Relaxed structures from a DFT study of a Si dangling bond (backed by two Si and one Ge, a centre of the Pb family) near the interface of SiO2 on Si0.75Ge0.25(001) strained to Si

They can include metastable forms and reference structures, such as a clean host or a free molecule. Learned potentials proposed many of the starting structures, and made any amorphous part.

A reaction's end (Ge20H7O69Si113, net moment 1 μB), relaxed in r2SCAN:
209
Lattice="10.8886 0 0 0 10.8886 0 0.5327 0.1803 30.2467" pbc="T T T"
O 2.82 8.211 0.141
O 8.334 2.722 0.236
Si 4.406 4.132 0.627
Si 1.661 7.116 0.583
Si 3.942 9.333 0.615
Si 1.287 1.295 0.701
Si 7.254 1.581 0.749
Si 7.457 7.391 0.745
Si 9.146 9.118 0.731
Si 9.449 3.793 0.822
Si 2.815 5.43 1.835
Si 5.585 8.216 1.929
Si 2.831 0.052 1.958
Si 5.686 2.784 2.039
Si 8.325 5.536 1.954
Si 0.099 8.216 1.953
Si 8.294 10.863 2.081
Si 0.052 2.623 2.167
Si 4.207 6.789 3.247
Si 4.22 1.417 3.311
Si 1.506 4.085 3.307
Si 1.473 9.565 3.331
Si 7.003 4.161 3.386
Si 9.704 6.818 3.362
Si 6.856 9.563 3.395
Si 9.617 1.289 3.505
Si 2.872 8.182 4.642
Si 2.88 2.771 4.697
Ge 0.142 5.422 4.748
Ge 5.534 5.457 4.731
Si 8.3 8.198 4.697
Ge 5.511 0.034 4.775
Si 8.314 2.765 4.767
Ge 0.126 10.83 4.829
Ge 1.524 1.405 6.135
Si 4.19 4.09 6.146
Ge 1.537 6.844 6.119
Ge 6.948 6.847 6.13
Si 4.157 9.511 6.125
Ge 6.935 1.417 6.163
Si 9.665 4.068 6.166
Si 9.612 9.485 6.18
Si 11.017 2.731 7.542
Si 5.553 2.769 7.533
Si 8.307 5.438 7.508
Si 2.862 5.453 7.535
Si 5.544 8.199 7.51
Si 11.004 8.161 7.523
Si 2.847 10.882 7.518
Si 8.293 10.889 7.537
Si 4.19 1.393 8.851
Si 9.643 1.375 8.901
Si 1.501 4.075 8.891
Si 6.954 4.093 8.888
Si 4.203 6.839 8.894
Si 9.652 6.795 8.876
Si 1.479 9.523 8.876
Si 6.916 9.53 8.883
Si 8.295 8.159 10.219
Ge 5.522 10.911 10.243
Si 2.884 2.746 10.251
Si 8.308 2.752 10.275
Ge 10.986 5.406 10.283
Ge 5.574 5.451 10.273
Si 2.847 8.204 10.263
Ge 10.995 10.865 10.285
Si 9.599 9.471 11.638
Ge 1.538 1.379 11.66
Ge 6.905 1.406 11.664
Si 4.221 4.079 11.669
Si 9.628 4.064 11.729
Ge 1.513 6.795 11.67
Ge 6.971 6.825 11.706
Si 4.16 9.58 11.662
Si 11.061 2.733 13.036
Si 10.923 8.09 13.008
Si 5.564 8.268 12.976
Si 8.238 10.834 12.973
Si 5.535 2.756 13.093
Si 2.925 5.444 13.062
Si 8.277 5.406 13.144
Si 2.845 10.9 13.12
Si 9.652 1.281 14.225
Si 4.266 6.936 14.348
Si 1.409 9.425 14.312
Si 1.569 4.075 14.408
Si 6.89 9.548 14.419
Si 4.186 1.422 14.514
Si 9.623 6.787 14.508
Si 6.833 3.996 14.691
Si 10.917 10.763 15.59
Si 8.473 2.628 15.704
H 5.89 3.247 15.717
Si 2.816 8.184 15.701
Ge 11.104 5.432 15.818
Si 8.29 8.25 15.799
Si 3.076 2.998 15.919
Ge 5.759 5.873 15.87
Ge 5.601 10.96 15.881
O 1.101 0.904 16.283
Si 10.137 3.626 16.998
Si 7.339 1.184 17.142
Si 4.222 4.657 17.08
Si 1.822 6.601 17.125
Si 3.977 9.655 17.074
Si 9.434 9.779 17.102
Si 0.875 2.017 17.439
O 2.391 2.616 17.423
Ge 6.963 7.254 17.523
O 3.007 5.609 17.668
O 8.366 10.9 17.673
H 3.045 10.575 17.782
O 5.035 4.028 18.344
O 6.824 2.051 18.426
H 9.672 3.977 18.352
O 1.12 7.252 18.44
O 10.007 8.992 18.424
Si 5.348 8.627 18.613
O 0.372 1.221 18.76
Si 6.338 3.444 19.09
O 7.567 4.514 19.131
O 9.611 6.442 19.186
Si 10.648 7.701 19.175
Si 8.027 6.063 19.377
O 5.931 9.922 19.456
O 4.762 7.591 19.755
Si 10.952 1.268 20.344
O 5.873 3.144 20.594
O 9.358 1.217 20.7
O 11.053 8.166 20.67
O 0.695 2.645 20.876
O 4.648 0.84 21.027
O 7.766 6.364 20.965
Si 5.646 10.465 20.96
O 0.72 10.81 20.978
O 3.28 3.04 21.214
Si 4.577 7.719 21.366
Si 4.73 2.4 21.455
O 1.598 5.017 21.62
Si 10.942 9.474 21.616
O 7.051 10.955 21.564
O 3.053 7.317 21.724
Si 8.611 0.302 21.826
Si 1.801 3.397 21.772
O 4.954 9.245 21.784
O 9.36 9.755 21.854
O 5.535 6.713 22.182
Si 7.031 6.153 22.4
Si 2.343 6.117 22.545
O 7.008 4.595 22.863
O 5.216 2.586 22.99
O 0.784 9.2 23.021
O 8.757 1.015 23.262
O 1.547 2.863 23.273
O 3.487 5.287 23.337
O 7.716 7.011 23.592
O 1.352 6.728 23.658
Si 6.219 3.547 23.827
H 1.999 3.271 24.019
Si 0.672 8.092 24.187
O 10.03 7.765 24.498
Si 8.099 1.241 24.713
O 7.216 2.598 24.672
O 5.358 4.413 24.892
Si 3.929 5.156 24.875
Si 8.586 7.25 24.935
O 7.195 10.83 25.121
O 2.761 4.231 25.529
O 1.373 8.64 25.517
O 4.037 6.609 25.559
O 9.325 1.459 25.744
O 8.712 5.841 25.742
O 7.963 8.4 25.9
O 5.444 8.859 25.931
Si 6.887 9.591 26.132
H 2.826 10.637 26.075
O 0.759 2.721 26.37
Si 4.548 7.698 26.645
Si 2.152 9.474 26.661
Si 2.034 3.599 26.828
Si 10.159 2.264 26.862
O 9.357 3.638 27.206
Si 8.965 5.215 27.215
O 3.263 8.447 27.289
O 3.11 2.649 27.566
O 5.278 4.189 27.644
O 6.925 10.223 27.63
O 1.625 4.82 27.794
O 5.409 6.87 27.752
O 1.096 9.992 27.776
O 10.176 6.06 27.916
O 5.366 1.48 27.96
O 10.357 1.225 28.097
O 7.6 5.38 28.057
Si 4.562 2.853 28.241
Si 6.017 5.477 28.323
Si 6.152 0.266 28.705
Si 0.577 5.562 28.771
Si 11.022 10.799 28.793
O 9.912 9.776 29.399
O 1.38 6.765 29.495
O 5.106 10.222 29.522
H 7.706 7.341 29.557
O 7.222 0.965 29.686
O 4.415 3.145 29.83
O 10.92 4.483 29.836
O 5.758 5.396 29.928
H 2.345 2.42 29.96
O 0.956 0.365 30.104

A reaction's end (Ge20H7O69Si113, net moment 1 μB), relaxed in r2SCAN:
209
Lattice="10.8886 0 0 0 10.8886 0 0.5327 0.1803 30.2467" pbc="T T T"
O 2.822 8.211 0.142
O 8.336 2.723 0.237
Si 4.407 4.13 0.628
Si 1.663 7.116 0.584
Si 3.943 9.333 0.618
Si 1.288 1.294 0.7
Si 7.257 1.58 0.75
Si 7.46 7.391 0.748
Si 9.149 9.117 0.736
Si 9.45 3.793 0.825
Si 2.818 5.43 1.836
Si 5.589 8.218 1.93
Si 2.834 0.054 1.959
Si 5.69 2.784 2.041
Si 8.329 5.538 1.955
Si 0.103 8.217 1.955
Si 8.298 10.864 2.082
Si 0.056 2.624 2.167
Si 4.212 6.789 3.247
Si 4.224 1.418 3.312
Si 1.509 4.086 3.308
Si 1.479 9.567 3.331
Si 7.008 4.164 3.385
Si 9.709 6.82 3.364
Si 6.86 9.565 3.395
Si 9.622 1.291 3.506
Si 2.88 8.186 4.641
Si 2.885 2.775 4.698
Ge 0.149 5.425 4.749
Ge 5.543 5.461 4.731
Si 8.306 8.201 4.697
Ge 5.518 0.037 4.776
Si 8.321 2.77 4.767
Ge 0.133 10.835 4.828
Ge 1.53 1.409 6.138
Si 4.201 4.092 6.144
Ge 1.546 6.848 6.117
Ge 6.954 6.853 6.132
Si 4.165 9.513 6.126
Ge 6.94 1.424 6.163
Si 9.672 4.072 6.166
Si 9.619 9.491 6.178
Si 0.137 2.739 7.545
Si 5.558 2.771 7.537
Si 8.313 5.443 7.508
Si 2.879 5.46 7.528
Si 5.554 8.208 7.515
Si 11.014 8.167 7.519
Si 2.856 10.886 7.517
Si 8.303 10.9 7.534
Si 4.197 1.392 8.858
Si 9.649 1.383 8.905
Si 1.524 4.082 8.882
Si 6.96 4.097 8.888
Si 4.215 6.844 8.897
Si 9.662 6.803 8.869
Si 1.49 9.527 8.874
Si 6.926 9.548 8.882
Si 8.306 8.175 10.208
Si 2.893 2.749 10.256
Si 8.311 2.76 10.281
Ge 11.013 5.416 10.26
Ge 5.583 5.452 10.278
Si 2.86 8.213 10.264
Ge 5.537 10.924 10.26
Ge 11.009 10.874 10.282
Si 9.613 9.483 11.629
Ge 1.544 1.385 11.671
Ge 6.906 1.428 11.694
Si 4.231 4.076 11.677
Si 9.665 4.077 11.696
Ge 1.524 6.802 11.663
Ge 6.986 6.845 11.686
Si 4.174 9.581 11.671
Si 11.051 2.735 13.041
Si 10.947 8.114 12.998
Si 5.564 8.251 12.987
Si 8.249 10.838 12.971
Si 5.548 2.796 13.15
Si 2.923 5.438 13.053
Si 8.343 5.445 13.089
Si 2.868 10.917 13.126
Si 9.626 1.302 14.247
Si 1.429 9.441 14.305
Si 1.566 4.072 14.404
Si 4.276 6.892 14.355
Si 6.899 9.543 14.405
Si 4.193 1.437 14.549
Si 6.984 4.149 14.496
Si 9.655 6.812 14.493
Si 10.912 10.758 15.585
Si 8.385 2.665 15.691
Si 2.817 8.17 15.692
Ge 11.101 5.427 15.815
Ge 5.774 5.756 15.836
Si 8.271 8.232 15.795
Si 3.034 2.985 15.942
Ge 5.597 10.937 15.885
O 1.096 0.866 16.327
Si 10.091 3.623 16.972
Si 3.991 9.622 17.042
Si 7.308 1.179 17.142
Si 4.212 4.619 17.078
Si 1.822 6.595 17.124
Si 9.419 9.769 17.082
Si 0.823 2.006 17.449
O 2.328 2.631 17.443
Ge 6.937 7.2 17.496
O 8.377 10.922 17.642
O 3.032 5.62 17.651
O 5.023 3.999 18.346
H 9.659 3.989 18.334
O 6.808 2.028 18.443
O 1.112 7.235 18.445
O 9.998 8.984 18.403
Si 5.335 8.608 18.607
O 11.205 1.232 18.778
Si 6.322 3.423 19.106
O 7.551 4.491 19.152
O 9.596 6.439 19.186
Si 10.634 7.698 19.166
Si 8.015 6.045 19.379
O 5.94 9.89 19.459
H 2.636 9.23 19.727
O 4.761 7.567 19.751
H 2.678 9.906 20.031
Si 10.893 1.292 20.36
O 5.837 3.124 20.603
O 9.3 1.234 20.708
O 11.03 8.184 20.658
O 0.642 2.667 20.884
O 4.615 0.814 21.013
O 7.756 6.349 20.967
Si 5.629 10.446 20.955
O 0.657 10.845 21.018
O 3.24 3.006 21.223
Si 4.571 7.7 21.362
Si 4.695 2.373 21.457
O 1.586 5.016 21.616
Si 10.899 9.482 21.617
O 7.012 10.967 21.58
O 3.045 7.305 21.72
Si 8.574 0.302 21.833
Si 1.767 3.396 21.778
O 4.955 9.222 21.786
O 9.312 9.748 21.841
O 5.521 6.687 22.179
Si 7.017 6.129 22.399
Si 2.331 6.112 22.544
O 6.988 4.568 22.855
O 5.187 2.561 22.992
O 0.746 9.198 23.017
O 8.746 0.999 23.273
O 1.504 2.871 23.28
O 3.468 5.275 23.337
O 7.698 6.983 23.596
O 1.341 6.73 23.654
Si 6.197 3.524 23.822
H 1.972 3.264 24.024
Si 0.651 8.089 24.183
O 10.011 7.754 24.494
Si 8.087 1.23 24.722
O 7.193 2.579 24.67
O 5.341 4.396 24.886
Si 3.916 5.145 24.874
Si 8.571 7.233 24.936
O 7.188 10.817 25.129
O 2.748 4.224 25.531
O 1.352 8.643 25.511
O 4.033 6.6 25.554
O 8.71 5.827 25.744
O 9.311 1.46 25.753
O 7.945 8.381 25.902
O 5.43 8.855 25.938
Si 6.877 9.578 26.139
H 2.824 10.625 26.074
O 0.751 2.715 26.381
Si 4.536 7.689 26.644
Si 2.14 9.466 26.657
Si 2.029 3.593 26.834
Si 10.15 2.26 26.87
O 9.351 3.633 27.219
Si 8.962 5.211 27.221
O 3.244 8.431 27.282
O 3.11 2.646 27.569
O 5.28 4.184 27.644
O 6.923 10.212 27.636
O 1.625 4.817 27.798
O 5.398 6.864 27.752
O 1.091 9.99 27.774
O 10.176 6.057 27.917
O 5.368 1.476 27.96
O 10.348 1.218 28.103
O 7.597 5.385 28.06
Si 4.563 2.848 28.242
Si 6.013 5.475 28.324
Si 6.153 0.262 28.707
Si 0.578 5.562 28.774
Si 11.02 10.795 28.796
O 9.913 9.77 29.403
O 1.38 6.765 29.497
O 5.105 10.222 29.525
H 7.71 7.341 29.559
O 7.224 0.964 29.687
O 4.418 3.142 29.831
O 10.921 4.483 29.838
O 5.756 5.395 29.929
H 2.343 2.418 29.957
O 0.957 0.362 30.105

A reaction's end (Ge20H7O69Si113, net moment 1 μB), relaxed in r2SCAN:
209
Lattice="10.8886 0 0 0 10.8886 0 0.5327 0.1803 30.2467" pbc="T T T"
O 2.822 8.218 0.137
O 8.333 2.734 0.227
Si 4.41 4.134 0.618
Si 1.666 7.121 0.577
Si 3.94 9.341 0.618
Si 1.292 1.293 0.689
Si 7.256 1.591 0.743
Si 7.462 7.398 0.733
Si 9.15 9.125 0.722
Si 9.454 3.799 0.813
Si 2.821 5.435 1.825
Si 8.332 5.546 1.942
Si 0.103 8.225 1.944
Si 5.591 8.223 1.919
Si 2.834 0.061 1.958
Si 5.69 2.792 2.036
Si 8.299 10.871 2.07
Si 0.056 2.624 2.153
Si 4.214 6.796 3.236
Si 4.223 1.427 3.308
Si 1.508 4.09 3.291
Si 1.476 9.574 3.325
Si 7.009 4.175 3.374
Si 9.709 6.828 3.353
Si 6.861 9.572 3.383
Si 9.621 1.297 3.495
Si 2.881 8.192 4.629
Si 2.881 2.786 4.688
Ge 0.15 5.431 4.733
Ge 5.543 5.47 4.722
Si 8.306 8.21 4.687
Ge 5.519 0.043 4.764
Si 8.32 2.777 4.754
Ge 0.131 10.844 4.82
Ge 1.525 1.422 6.128
Ge 6.94 1.431 6.149
Si 4.196 4.104 6.133
Ge 1.546 6.854 6.102
Ge 6.953 6.864 6.122
Si 4.165 9.521 6.113
Si 9.672 4.081 6.151
Si 9.617 9.5 6.169
Si 5.553 2.776 7.518
Si 11.018 2.75 7.537
Si 8.314 5.45 7.492
Si 2.878 5.473 7.521
Si 5.553 8.218 7.506
Si 11.017 8.174 7.502
Si 2.856 10.898 7.499
Si 8.299 10.908 7.524
Si 4.198 1.397 8.844
Si 9.663 6.812 8.85
Si 9.638 1.394 8.898
Si 1.521 4.093 8.87
Si 6.953 4.102 8.862
Si 4.215 6.86 8.892
Si 1.491 9.54 8.852
Si 6.924 9.559 8.876
Si 2.892 2.755 10.236
Ge 11.012 5.432 10.248
Si 8.31 8.182 10.191
Si 8.281 2.763 10.269
Ge 5.59 5.458 10.257
Si 2.866 8.246 10.254
Ge 5.532 10.932 10.258
Ge 11.008 10.878 10.259
Ge 1.546 1.383 11.643
Si 4.232 4.083 11.649
Ge 1.518 6.841 11.639
Si 9.612 9.495 11.613
Ge 6.878 1.438 11.711
Si 9.64 4.093 11.657
Ge 6.99 6.852 11.665
Si 4.175 9.605 11.69
Si 11.03 2.734 12.973
Si 2.934 5.463 13
Si 10.95 8.142 12.997
Si 5.576 8.248 12.978
Si 8.245 10.836 12.959
Si 8.345 5.458 13.077
Si 5.499 2.805 13.171
Si 2.855 10.946 13.15
Si 9.637 1.301 14.211
Si 1.533 4.106 14.249
Si 4.289 6.88 14.339
Si 1.435 9.454 14.326
Si 6.928 9.518 14.402
Si 6.974 4.152 14.465
Si 9.678 6.816 14.481
Si 4.13 1.481 14.616
Si 8.383 2.667 15.627
Si 10.933 10.807 15.593
Si 2.841 8.149 15.668
Ge 11.157 5.401 15.77
Ge 5.763 5.722 15.828
Si 8.307 8.224 15.822
Ge 5.618 10.921 15.848
O 1.084 0.981 16.301
Si 3.553 2.504 16.773
Si 10.044 3.669 16.912
Si 4.012 9.593 17.047
Si 7.314 1.212 17.108
Si 1.857 6.572 17.098
Si 9.436 9.808 17.097
Si 4.317 4.626 17.256
Si 0.72 2.059 17.462
Ge 6.975 7.148 17.513
H 4.375 1.595 17.621
O 8.366 10.948 17.64
O 2.185 2.694 17.697
O 3.05 5.597 17.652
H 3.039 10.482 17.746
H 9.582 4.106 18.235
O 6.832 2.159 18.353
O 1.132 7.255 18.387
O 10.024 9.022 18.416
O 5.232 4.36 18.59
Si 5.375 8.572 18.602
O 11.03 1.21 18.721
Si 6.452 3.488 19.196
O 9.65 6.479 19.22
Si 10.685 7.732 19.154
O 7.739 4.467 19.347
Si 8.086 6.061 19.441
O 5.939 9.875 19.456
O 4.749 7.557 19.738
Si 10.889 1.28 20.327
O 5.952 3.01 20.636
O 11.121 8.2 20.638
O 9.319 1.246 20.765
O 0.714 2.644 20.787
O 7.788 6.443 21.007
Si 5.645 10.413 20.964
O 0.706 10.842 20.952
O 4.634 0.78 21.055
O 3.315 3.022 21.158
Si 4.562 7.675 21.348
Si 4.74 2.345 21.462
O 1.609 4.991 21.577
Si 10.962 9.493 21.595
O 7.043 10.906 21.582
Si 1.823 3.371 21.703
O 3.034 7.297 21.702
O 4.958 9.189 21.783
O 9.373 9.741 21.83
Si 8.597 0.275 21.854
O 5.506 6.652 22.159
Si 7.017 6.151 22.411
Si 2.318 6.099 22.519
O 7.009 4.581 22.843
O 5.186 2.575 23.005
O 0.798 9.217 23.005
O 1.566 2.812 23.197
O 8.745 0.956 23.303
O 3.453 5.279 23.331
O 1.3 6.715 23.606
O 7.644 7.008 23.633
Si 6.209 3.543 23.814
H 2.015 3.209 23.95
Si 0.646 8.088 24.151
O 9.989 7.794 24.43
Si 8.077 1.233 24.737
O 7.207 2.596 24.66
O 5.354 4.427 24.87
Si 3.915 5.151 24.863
Si 8.571 7.263 24.934
O 7.159 10.837 25.153
O 2.761 4.212 25.518
O 4.017 6.605 25.547
O 1.337 8.596 25.503
O 8.744 5.857 25.737
O 9.297 1.463 25.772
O 7.964 8.408 25.915
O 5.435 8.848 25.936
H 2.792 10.606 26.014
Si 6.873 9.585 26.15
O 0.75 2.717 26.36
Si 4.527 7.691 26.638
Si 2.122 9.455 26.627
Si 2.026 3.595 26.818
Si 10.152 2.272 26.87
O 9.362 3.653 27.211
Si 8.968 5.23 27.214
O 3.237 8.444 27.27
O 3.098 2.651 27.57
O 5.272 4.185 27.633
O 5.381 6.864 27.75
O 1.076 9.997 27.74
O 6.914 10.209 27.65
O 1.612 4.827 27.77
O 5.36 1.479 27.949
O 10.169 6.074 27.932
O 7.589 5.396 28.031
O 10.36 1.24 28.109
Si 4.555 2.852 28.234
Si 6.008 5.477 28.31
Si 6.145 0.272 28.708
Si 0.581 5.567 28.766
Si 11.026 10.802 28.781
O 9.916 9.783 29.391
O 1.391 6.766 29.487
H 7.71 7.347 29.545
O 5.093 10.241 29.528
O 7.216 0.981 29.681
O 4.419 3.145 29.824
O 10.934 4.483 29.83
O 5.764 5.392 29.918
H 2.347 2.424 29.952
O 0.981 0.352 30.085

A reaction's end (Ge20H7O69Si113, net moment 1 μB), relaxed in HSE06:
209
Lattice="10.8886 0 0 0 10.8886 0 0.5327 0.1803 30.2467" pbc="T T T"
O 2.83 8.201 0.17
O 8.333 2.723 0.268
Si 4.415 4.135 0.638
Si 1.672 7.107 0.605
Si 3.948 9.325 0.642
Si 1.293 1.282 0.713
Si 7.256 1.577 0.768
Si 9.45 3.789 0.849
Si 7.471 7.389 0.778
Si 9.161 9.118 0.755
Si 2.831 5.43 1.855
Si 5.595 8.213 1.949
Si 2.829 0.04 1.977
Si 8.332 5.533 1.98
Si 0.108 8.21 1.97
Si 5.687 2.78 2.051
Si 8.301 10.861 2.096
Si 0.061 2.614 2.176
Si 4.22 1.413 3.32
Si 1.516 4.079 3.314
Si 4.217 6.788 3.263
Si 1.48 9.556 3.347
Si 7.006 4.158 3.396
Si 9.712 6.817 3.377
Si 6.865 9.561 3.406
Si 9.623 1.289 3.516
Si 2.887 2.77 4.705
Ge 5.543 5.456 4.742
Si 2.883 8.181 4.652
Si 8.309 8.198 4.704
Ge 5.517 0.034 4.781
Si 8.322 2.766 4.772
Ge 0.154 5.418 4.754
Ge 0.133 10.829 4.837
Ge 1.53 1.405 6.143
Ge 1.548 6.842 6.124
Ge 6.956 6.85 6.138
Si 4.166 9.51 6.132
Ge 6.941 1.42 6.167
Si 4.199 4.087 6.151
Si 9.673 4.068 6.169
Si 9.618 9.486 6.185
Si 0.135 2.736 7.546
Si 5.558 2.768 7.539
Si 8.316 5.438 7.509
Si 2.88 5.455 7.533
Si 5.553 8.205 7.517
Si 11.013 8.162 7.52
Si 2.857 10.881 7.519
Si 8.302 10.896 7.536
Si 4.196 1.389 8.855
Si 9.646 1.381 8.902
Si 1.522 4.077 8.88
Si 6.961 4.093 8.884
Si 4.213 6.842 8.896
Si 9.66 6.8 8.866
Si 1.489 9.522 8.87
Si 6.926 9.545 8.881
Si 2.891 2.745 10.249
Si 8.304 8.172 10.201
Si 8.308 2.756 10.276
Ge 5.583 5.449 10.271
Ge 11.011 5.414 10.256
Si 2.857 8.21 10.259
Ge 5.536 10.921 10.256
Ge 11.008 10.87 10.274
Si 9.61 9.48 11.62
Ge 1.543 1.381 11.661
Ge 6.904 1.426 11.692
Si 4.228 4.072 11.666
Si 9.661 4.075 11.686
Ge 1.521 6.801 11.66
Ge 6.983 6.843 11.678
Si 4.168 9.58 11.662
Si 11.046 2.732 13.024
Si 2.923 5.432 13.04
Si 10.942 8.117 12.99
Si 5.556 8.248 12.973
Si 8.249 10.83 12.962
Si 5.54 2.795 13.14
Si 8.338 5.441 13.076
Si 2.865 10.913 13.117
Si 9.628 1.299 14.23
Si 4.271 6.889 14.339
Si 1.426 9.443 14.297
Si 1.56 4.067 14.382
Si 6.89 9.538 14.388
Si 4.184 1.434 14.537
Si 6.977 4.149 14.479
Si 9.644 6.814 14.475
Si 10.904 10.757 15.574
Si 8.379 2.661 15.661
Si 2.813 8.162 15.674
Ge 11.096 5.425 15.782
Ge 5.769 5.758 15.821
Si 8.253 8.223 15.777
Si 3.019 2.982 15.923
Ge 5.593 10.934 15.864
O 1.076 0.847 16.348
Si 10.081 3.625 16.935
Si 3.994 9.609 17.025
Si 7.304 1.181 17.116
Si 4.201 4.615 17.055
Si 1.814 6.588 17.101
Si 9.402 9.762 17.051
Si 0.809 2.013 17.438
O 2.312 2.634 17.418
Ge 6.929 7.195 17.49
O 3.022 5.615 17.624
O 8.37 10.921 17.609
O 5.021 3.997 18.316
H 9.634 4.006 18.286
O 6.806 2.038 18.41
O 1.094 7.228 18.412
O 9.983 8.969 18.362
Si 5.33 8.606 18.607
O 11.187 1.286 18.787
Si 6.314 3.423 19.082
O 7.541 4.49 19.14
Si 10.623 7.697 19.138
O 9.588 6.44 19.18
Si 8.011 6.038 19.375
O 5.924 9.893 19.45
H 2.646 9.283 19.667
O 4.766 7.572 19.757
H 2.685 9.953 19.991
Si 10.886 1.314 20.368
O 5.82 3.12 20.573
O 11.026 8.203 20.619
O 9.298 1.255 20.727
O 0.639 2.677 20.913
Si 5.624 10.45 20.946
O 4.612 0.815 21.007
O 7.758 6.333 20.963
O 0.65 10.855 20.996
O 3.236 3.005 21.233
Si 4.692 2.373 21.445
Si 4.582 7.707 21.366
O 1.593 5.019 21.641
Si 10.892 9.49 21.585
O 7.011 10.968 21.559
O 3.062 7.301 21.724
Si 8.568 0.302 21.828
Si 1.77 3.4 21.798
O 4.953 9.232 21.782
O 9.307 9.752 21.808
O 5.546 6.715 22.189
Si 7.033 6.134 22.403
Si 2.338 6.122 22.556
O 6.978 4.578 22.864
O 5.198 2.56 22.972
O 0.73 9.203 22.986
O 8.733 0.967 23.281
O 1.516 2.873 23.299
O 3.47 5.291 23.356
O 7.741 6.975 23.592
O 1.347 6.756 23.652
Si 6.192 3.52 23.816
H 1.966 3.28 24.044
Si 0.66 8.118 24.172
O 10.031 7.78 24.523
Si 8.083 1.228 24.726
O 7.193 2.575 24.654
O 5.326 4.367 24.888
Si 3.917 5.14 24.888
Si 8.59 7.245 24.942
O 7.181 10.828 25.16
O 2.738 4.234 25.545
O 1.384 8.701 25.472
O 4.057 6.587 25.571
O 9.311 1.476 25.744
O 8.734 5.847 25.76
O 7.942 8.391 25.893
O 5.432 8.851 25.964
H 2.853 10.649 26.125
Si 6.875 9.581 26.156
O 0.757 2.71 26.396
Si 4.538 7.682 26.661
Si 2.15 9.479 26.66
Si 2.03 3.593 26.848
Si 10.152 2.26 26.869
O 9.36 3.638 27.218
Si 8.974 5.216 27.23
O 3.234 8.419 27.276
O 3.121 2.655 27.575
O 5.302 4.176 27.66
O 6.915 10.21 27.655
O 1.619 4.803 27.821
O 5.392 6.857 27.773
O 1.08 9.978 27.768
O 10.183 6.051 27.941
O 5.363 1.473 27.994
O 10.34 1.204 28.09
O 7.604 5.394 28.058
Si 4.569 2.853 28.258
Si 6.023 5.472 28.335
Si 6.154 0.259 28.731
Si 0.581 5.552 28.798
Si 11.021 10.791 28.793
O 9.925 9.771 29.424
O 1.392 6.745 29.524
H 7.726 7.33 29.591
O 5.114 10.22 29.556
O 7.224 0.962 29.707
O 4.41 3.161 29.839
O 10.918 4.484 29.865
O 5.774 5.389 29.94
H 2.382 2.41 29.995
O 0.968 0.375 30.086
